Relaxed crystal structures

Ta2Ni3Rh3 (Pmmm), relaxed in PBEsol:
{"group": "Pmmm", "cell": {"a": 3.774, "b": 3.778, "c": 7.371}, "sites": [["Ta", "2q", 0, 0, 0.2474], ["Ni", "1e", 0, 0.5, 0], ["Ni", "2t", 0.5, 0.5, 0.2466], ["Rh", "1b", 0.5, 0, 0], ["Rh", "1d", 0.5, 0, 0.5], ["Rh", "1g", 0, 0.5, 0.5]]}

HfTa2C3 (P-3m1), relaxed in PBEsol:
{"group": "P-3m1", "cell": {"a": 3.176, "c": 7.778}, "sites": [["Hf", "1a", 0, 0, 0], ["Ta", "2d", "1/3", "2/3", 0.3378], ["C", "2d", "1/3", "2/3", 0.8255], ["C", "1b", 0, 0, 0.5]]}

Ti2TaSe4 (C2/m), relaxed in r2SCAN:
{"group": "C2/m", "cell": {"a": 13.748, "b": 3.476, "c": 6.537, "beta": 117.55}, "sites": [["Ta", "2a", 0, 0, 0], ["Ti", "4i", 0.2527, 0, 0.301], ["Se", "4i", 0.1101, 0, 0.4443], ["Se", "4i", 0.363, 0, 0.0338]]}

TiTa2Se4 (C2/m), relaxed in PBEsol:
{"group": "C2/m", "cell": {"a": 13.818, "b": 3.383, "c": 6.268, "beta": 114.36}, "sites": [["Ti", "2a", 0, 0, 0], ["Ta", "4i", 0.2559, 0, 0.3199], ["Se", "4i", 0.1005, 0, 0.4441], ["Se", "4i", 0.3617, 0, 0.0285]]}
